Relaxed crystal structures

Tl2HfF6 (P-3m1), relaxed in HSE06:
{"group": "P-3m1", "cell": {"a": 6.237, "c": 4.947}, "sites": [["Tl", "2d", "1/3", "2/3", 0.6451], ["Hf", "1a", 0, 0, 0], ["F", "6i", 0.1539, 0.8461, 0.2272]]}

Pb2ZnF6 (I4/mmm), relaxed in HSE06:
{"group": "I4/mmm", "cell": {"a": 3.985, "c": 16.003}, "sites": [["Pb", "4e", 0, 0, 0.3439], ["Zn", "2a", 0, 0, 0], ["F", "4c", 0, 0.5, 0], ["F", "4e", 0, 0, 0.1263], ["F", "4d", 0, 0.5, 0.25]]}

Pb2MgF6 (Imm2), relaxed in HSE06:
{"group": "Imm2", "cell": {"a": 16.24, "b": 3.939, "c": 4.002}, "sites": [["Pb", "4c", 0.345, 0, 0.05], ["Mg", "2a", 0, 0, -0.0492], ["F", "2a", 0, 0, 0.4428], ["F", "2b", 0, 0.5, 0.9261], ["F", "4c", 0.1212, 0, 0.9244], ["F", "4c", 0.2514, 0, 0.4875]]}

Pb2ZnF6 (Fmm2), relaxed in HSE06:
{"group": "Fmm2", "cell": {"a": 16.063, "b": 5.677, "c": 5.849}, "sites": [["Pb", "8d", 0.3447, 0, 0.07], ["Zn", "4a", 0, 0, -0.0098], ["F", "8c", 0, 0.2612, 0.2198], ["F", "8d", 0.1243, 0, 0.9659], ["F", "8b", 0.25, 0.25, 0.2549]]}

Pb2CdF6 (P-3m1), relaxed in HSE06:
{"group": "P-3m1", "cell": {"a": 4.114, "c": 9.922}, "sites": [["Pb", "2d", "1/3", "2/3", 0.3197], ["Cd", "1a", 0, 0, 0], ["F", "2c", 0, 0, 0.2255], ["F", "2d", "1/3", "2/3", 0.0694], ["F", "2d", "1/3", "2/3", 0.5922]]}

Pb2ZnF6 (Cm), relaxed in HSE06:
{"group": "Cm", "cell": {"a": 5.85, "b": 5.681, "c": 8.792, "beta": 111.43}, "sites": [["Pb", "2a", 0.2575, 0, 0.689], ["Pb", "2a", 0.5843, 0, 0.3161], ["Zn", "2a", 0.9847, 0, 0.9683], ["F", "4b", 0.2397, 0.2403, 0.9427], ["F", "2a", 0.1345, 0, 0.2076], ["F", "2a", 0.8757, 0, 0.7188], ["F", "4b", 0.4696, 0.2531, 0.4791]]}

Pb2ZnF6 (Imm2), relaxed in HSE06:
{"group": "Imm2", "cell": {"a": 16.123, "b": 4.007, "c": 4.125}, "sites": [["Pb", "4c", 0.3442, 0, 0.11], ["Zn", "2a", 0, 0, -0.0002], ["F", "2a", 0, 0, 0.4819], ["F", "2b", 0, 0.5, 0.9525], ["F", "4c", 0.124, 0, 0.958], ["F", "4c", 0.2516, 0, 0.5315]]}

Pb2ZnF6 (Cm), relaxed in HSE06:
{"group": "Cm", "cell": {"a": 16.82, "b": 4.014, "c": 4.115, "beta": 102.03}, "sites": [["Pb", "2a", 0.343, 0, 0.453], ["Pb", "2a", 0.6572, 0, 0.7552], ["Zn", "2a", 0.9831, 0, 0.9741], ["F", "2a", 0.971, 0, 0.4469], ["F", "2a", 0.4694, 0, 0.9238], ["F", "2a", 0.1024, 0, 0.0434], ["F", "2a", 0.8586, 0, 0.8187], ["F", "2a", 0.2409, 0, 0.7699], ["F", "2a", 0.7361, 0, 0.2711]]}

Hg2HfF6 (C2/m), relaxed in HSE06:
{"group": "C2/m", "cell": {"a": 8.404, "b": 7.75, "c": 5.334, "beta": 102.46}, "sites": [["Hg", "4i", 0.6332, 0, 0.4236], ["Hf", "2a", 0, 0, 0], ["F", "4i", 0.8394, 0, 0.2339], ["F", "8j", 0.1335, 0.1776, 0.222]]}

Tl2HfF6 (Amm2), relaxed in HSE06:
{"group": "Amm2", "cell": {"a": 4.076, "b": 12.005, "c": 6.719}, "sites": [["Tl", "4e", 0.5, 0.3334, 0.99], ["Hf", "2a", 0, 0, 0.0025], ["F", "2b", 0.5, 0, 0.0021], ["F", "2a", 0, 0, 0.3094], ["F", "4d", 0, 0.163, 0.0982], ["F", "4d", 0, 0.101, 0.7547]]}
